Relaxed crystal structures

Hf5GaSn3 (P63/mcm), relaxed in PBEsol:
{"group": "P6_3/mcm", "cell": {"a": 8.535, "c": 5.761}, "sites": [["Hf", "4d", "1/3", "2/3", 0], ["Hf", "6g", 0.267, 0, 0.25], ["Ga", "2b", 0, 0, 0], ["Sn", "6g", 0.6114, 0, 0.25]]}
